Relaxed structures: Cmcm HfSi2(001) on Cmcm YSi(111)

5 cells of HfSi2(001) on 4 of YSi(111), with [5-10] along [31-4]; the film is strained by −2.4% and −3.2% in the plane and +2.1% along its normal. The learned potential PET-MAD placed the film on the substrate, for up to three pairs of terminations. DFT then relaxed up to 6 Å on each side of the interface, with the rest of the substrate held and the rest of the film rigid, and the same atoms of each slab alone.

The interface (35 Hf, 110 Si and 40 Y atoms), relaxed in r2SCAN+rVV10:
185
Lattice="-2.4615 11.0303 0 -11.3611 0 0 0 0 38.4" pbc="T T F"
Si -6.679 2.175 6.577
Si -0.999 2.175 6.577
Si -10.75 7.691 6.577
Si -5.07 7.691 6.577
Y -10.917 4.796 6.813
Y -5.237 4.796 6.813
Y -9.308 10.312 6.813
Y -3.627 10.312 6.813
Y -9.545 1.487 7.385
Y -3.864 1.487 7.385
Si -8.031 4.025 7.448
Si -2.35 4.025 7.448
Y -7.935 7.003 7.385
Y -2.255 7.003 7.385
Si -12.102 9.54 7.448
Si -6.421 9.54 7.448
Si -12.301 4.933 9.341
Si -6.62 4.933 9.341
Si -10.691 10.448 9.341
Si -5.011 10.448 9.341
Y -6.759 1.985 9.518
Y -1.078 1.985 9.518
Y -10.83 7.5 9.518
Y -5.149 7.5 9.518
Y -9.512 4.118 10.107
Y -3.831 4.118 10.107
Y -7.902 9.633 10.107
Y -2.222 9.633 10.107
Si -9.676 1.178 10.288
Si -3.996 1.178 10.288
Si -8.067 6.693 10.288
Si -2.386 6.693 10.288
Si -8.208 2.051 12.074
Si -2.527 2.051 12.074
Si -12.279 7.566 12.074
Si -6.598 7.566 12.074
Y -6.773 4.625 12.252
Y -1.092 4.625 12.252
Y -10.844 10.14 12.252
Y -5.163 10.14 12.252
Y -11.121 1.244 12.857
Y -5.44 1.244 12.857
Y -9.511 6.759 12.857
Y -3.83 6.759 12.857
Si -9.686 3.817 13.035
Si -4.005 3.817 13.035
Si -8.076 9.332 13.035
Si -2.396 9.332 13.035
Si -2.507 4.702 14.797
Si -12.26 10.212 14.825
Si -8.24 4.707 14.892
Si -6.599 10.241 14.872
Y -2.71 1.789 14.953
Y -12.449 7.294 15.021
Y -6.8 7.301 14.991
Y -8.391 1.772 15.064
Y -5.475 3.905 15.589
Y -9.487 9.431 15.627
Y -3.843 9.438 15.599
Si -11.24 0.963 15.729
Y -11.13 3.915 15.659
Si -3.968 6.475 15.683
Si -5.615 0.976 15.783
Si -9.716 6.47 15.84
Si -2.59 7.41 17.533
Si -4.16 1.946 17.572
Si -8.237 7.416 17.648
Si -9.934 1.798 17.692
Y -2.776 4.551 17.713
Y -12.435 9.949 17.777
Y -1.505 1.024 18.019
Y -8.425 4.443 18.022
Y -5.471 6.715 18.027
Y -6.635 9.993 18
Y -6.878 1.125 18.436
Y -11.221 6.573 18.441
Si -11.547 3.49 18.549
Si -5.597 3.768 18.497
Si -9.575 9.242 18.497
Si -3.821 9.173 18.557
Si -2.499 5.998 20.394
Si -5.236 8.115 20.442
Si -8.106 10.349 20.409
Hf -7.996 7.559 20.505
Si -2.106 9.223 20.502
Si -2.358 0.453 20.634
Hf -10.957 1.098 20.601
Si -8.368 1.728 20.599
Si -5.098 2.652 20.636
Si -10.736 4.06 20.635
Hf -2.299 3.213 20.665
Si -7.895 4.884 20.823
Hf -5.148 5.348 20.757
Hf -10.816 9.806 20.762
Si -10.576 7.145 21.01
Si -3.388 10.426 22.349
Hf -6.426 1.041 22.414
Si -3.684 1.565 22.392
Si -3.27 4.888 22.449
Si -8.884 9.234 22.433
Hf -6.125 9.86 22.398
Si -9.192 0.506 22.482
Si -11.878 2.705 22.454
Si -6.452 3.762 22.461
Hf -11.934 5.497 22.525
Si -6.147 7.068 22.462
Hf -3.359 7.673 22.451
Si -12.078 8.238 22.524
Hf -9.16 3.296 22.603
Si -9.177 6.018 22.564
Si -2.357 0.445 24.293
Hf -11.021 0.994 24.339
Si -5.104 2.65 24.316
Hf -2.415 3.179 24.319
Hf -5.174 5.391 24.324
Si -2.421 6.032 24.341
Si -5.171 8.242 24.312
Si -13.43 9.301 24.326
Hf -10.708 9.817 24.334
Si -7.924 10.44 24.302
Si -8.214 1.599 24.353
Si -11.005 3.83 24.36
Si -7.841 4.884 24.4
Si -10.644 7.101 24.378
Hf -7.939 7.62 24.366
Si -9.185 0.441 26.19
Hf -6.397 1.079 26.189
Si -3.713 1.588 26.187
Si -11.949 2.647 26.19
Hf -9.161 3.285 26.189
Si -6.478 3.794 26.187
Si -3.353 4.853 26.19
Hf -11.926 5.491 26.189
Si -9.242 6 26.187
Si -6.117 7.059 26.19
Hf -3.329 7.697 26.189
Si -12.007 8.206 26.187
Si -8.882 9.265 26.19
Hf -6.094 9.903 26.189
Si -3.41 10.412 26.187
Si -2.347 0.459 28.017
Hf -11.026 0.97 28.027
Si -8.221 1.629 28.037
Si -5.111 2.665 28.017
Hf -2.43 3.176 28.027
Si -10.986 3.835 28.037
Si -7.876 4.871 28.017
Hf -5.194 5.382 28.027
Si -2.389 6.041 28.037
Si -10.64 7.077 28.017
Hf -7.959 7.588 28.027
Si -5.154 8.247 28.037
Si -13.405 9.283 28.017
Hf -10.723 9.794 28.027
Si -7.918 10.454 28.037
Si -9.155 0.474 29.895
Hf -6.408 1.062 29.914
Si -3.71 1.588 29.92
Si -11.92 2.68 29.895
Hf -9.172 3.268 29.914
Si -6.474 3.794 29.92
Si -3.323 4.886 29.895
Hf -11.937 5.474 29.914
Si -9.239 6 29.92
Si -6.087 7.092 29.895
Hf -3.34 7.68 29.914
Si -12.003 8.206 29.92
Si -8.852 9.298 29.895
Hf -6.105 9.886 29.914
Si -3.407 10.412 29.92
Si -2.343 0.454 31.664
Hf -11.019 0.978 31.659
Si -5.108 2.66 31.664
Hf -2.423 3.184 31.659
Si -7.872 4.866 31.664
Hf -5.187 5.39 31.659
Si -10.637 7.072 31.664
Hf -7.952 7.596 31.659
Si -13.401 9.278 31.664
Hf -10.716 9.802 31.659
Si -8.329 1.504 31.881
Si -11.094 3.71 31.881
Si -2.497 5.917 31.881
Si -5.262 8.123 31.881
Si -8.026 10.329 31.881

The strained slab of Cmcm HfSi2(001) alone (35 Hf and 70 Si atoms), relaxed in r2SCAN+rVV10:
105
Lattice="-2.4615 11.0303 0 -11.3611 0 0 0 0 25.6" pbc="T T F"
Si -8.354 1.479 7.133
Si -11.118 3.685 7.133
Si -2.522 5.891 7.133
Si -5.286 8.097 7.133
Si -8.051 10.303 7.133
Si -2.351 0.453 7.31
Hf -11.028 0.973 7.313
Si -5.116 2.659 7.31
Hf -2.432 3.179 7.313
Si -7.88 4.865 7.31
Hf -5.196 5.385 7.313
Si -10.645 7.071 7.31
Hf -7.961 7.591 7.313
Si -13.409 9.277 7.31
Hf -10.725 9.797 7.313
Si -3.728 1.572 9.042
Si -6.493 3.778 9.042
Si -9.257 5.984 9.042
Si -12.022 8.19 9.042
Si -3.425 10.396 9.042
Si -9.193 0.432 9.095
Hf -6.439 1.03 9.065
Si -0.597 2.638 9.095
Hf -9.204 3.237 9.065
Si -3.361 4.844 9.095
Hf -11.968 5.443 9.065
Si -6.126 7.051 9.095
Hf -3.372 7.649 9.065
Si -8.89 9.257 9.095
Hf -6.136 9.855 9.065
Si -2.367 0.439 10.941
Si -8.248 1.603 10.943
Si -5.132 2.645 10.941
Si -11.013 3.808 10.943
Si -7.896 4.851 10.941
Si -2.416 6.015 10.943
Si -10.661 7.057 10.941
Si -5.181 8.221 10.943
Si -13.425 9.263 10.941
Si -7.945 10.427 10.943
Hf -11.032 0.967 10.954
Hf -2.435 3.173 10.954
Hf -5.2 5.379 10.954
Hf -7.964 7.585 10.954
Hf -10.729 9.791 10.954
Si -9.204 0.42 12.802
Hf -6.416 1.059 12.802
Si -3.733 1.568 12.799
Si -0.608 2.626 12.802
Hf -9.181 3.265 12.802
Si -6.498 3.774 12.799
Si -3.373 4.832 12.802
Hf -11.945 5.471 12.802
Si -9.262 5.98 12.799
Si -6.137 7.038 12.802
Hf -3.349 7.677 12.802
Si -12.027 8.186 12.799
Si -8.902 9.245 12.802
Hf -6.113 9.883 12.802
Si -3.43 10.392 12.799
Si -2.366 0.439 14.629
Hf -11.046 0.95 14.64
Si -8.241 1.609 14.649
Si -5.131 2.645 14.629
Hf -2.449 3.156 14.64
Si -11.005 3.815 14.649
Si -7.895 4.851 14.629
Hf -5.214 5.362 14.64
Si -2.409 6.021 14.649
Si -10.66 7.057 14.629
Hf -7.978 7.568 14.64
Si -5.173 8.227 14.649
Si -13.424 9.263 14.629
Hf -10.743 9.774 14.64
Si -7.938 10.433 14.649
Si -9.175 0.454 16.508
Hf -6.428 1.042 16.526
Si -3.729 1.568 16.532
Si -11.939 2.66 16.508
Hf -9.192 3.248 16.526
Si -6.494 3.774 16.532
Si -3.343 4.866 16.508
Hf -11.957 5.454 16.526
Si -9.258 5.98 16.532
Si -6.107 7.072 16.508
Hf -3.36 7.66 16.526
Si -12.023 8.186 16.532
Si -8.872 9.278 16.508
Hf -6.125 9.866 16.526
Si -3.426 10.392 16.532
Si -2.363 0.433 18.276
Hf -11.039 0.958 18.271
Si -5.127 2.639 18.276
Hf -2.442 3.164 18.271
Si -7.892 4.846 18.276
Hf -5.207 5.37 18.271
Si -10.656 7.052 18.276
Hf -7.971 7.576 18.271
Si -13.421 9.258 18.276
Hf -10.736 9.782 18.271
Si -8.349 1.484 18.494
Si -11.114 3.69 18.494
Si -2.517 5.896 18.494
Si -5.281 8.102 18.494
Si -8.046 10.308 18.494
